Computed properties of KTlH2Br4 (I422)

This crystal was derived from KTlH2Cl4 (I422; itself a constructed crystal) by replacing Cl by Br.

The geometry is from r2SCAN (our DFT code, 500 eV cutoff) under symmetry constraints. Values from the hybrid HSE06 (VASP), PBEsol (our DFT code) and r2SCAN+SOC (our DFT code) follow a separate relaxation.

Computing times, on virtual CPUs of a shared AMD EPYC server
Method | k-points | One run
r2SCAN (our DFT code) | 6×6×6 | 62 s on 1 CPU
PBEsol (our DFT code) | 6×6×6 | 41 s on 1 CPU
MS1 (VASP) | 6×6×6 | not given
r2SCAN+SOC (our DFT code) | 6×6×6 | 88 s on 1 CPU
B3LYP (our DFT code) | 3×3×3 | 56 s on 1 CPU
HSE06 (VASP) | 3×3×3 | not given
One run is the wall time to compute the 8-atom cell from scratch, at fixed geometry with those k-points, plus any analysis of its bands, orbitals and charges, which differs between methods. Semilocal runs correct the energies, forces and stresses of B3LYP (our DFT code) and HSE06 (VASP) for a coarse k-mesh, and a single run's time leaves them out.

The formation energy's elemental references include the Br2 molecule. The HSE06 k-mesh is coarse, which can put its gap about 0.05 eV off.

Property | r2SCAN | HSE06 | PBEsol | r2SCAN+SOC
Band gap (eV) | 4.11 | 4.66 | 3.45 | 3.49
Formation energy (eV/atom) | −0.983 | −0.890 | −0.907 | −0.959
Volume per atom (Å³) | 27.93 | 29.14 | 26.88 | 27.82
Mean static permittivity | 15.0 | n/a | 14.4 | n/a
Bulk modulus (GPa) | n/a | n/a | 16 | n/a
Harmonic-mean electron mass (m_e) | n/a | n/a | n/a | 0.680

In r2SCAN the gap is direct; the valence edge is mainly Br p and Tl s; the conduction edge is mainly Tl p.

At 0 K, r2SCAN finds no imaginary vibration at the zone centre, though the machine-learned potential PET-MAD-S 1.6 finds a vibration that is very soft or unstable.

The crystal is tetragonal (I422). Its primitive cell in POSCAR format:
KTlH2Br4
1.0
-3.7075 3.7075 4.0638
3.7075 -3.7075 4.0638
3.7075 3.7075 -4.0638
H Br K Tl
2 4 1 1
Direct
0.75 0.25 0.5
0.25 0.75 0.5
0.0876 0.5876 0.1752
0.5876 0.4124 0.5
0.4124 0.9124 0.8248
0.9124 0.0876 0.5
0 0 0
0.5 0.5 0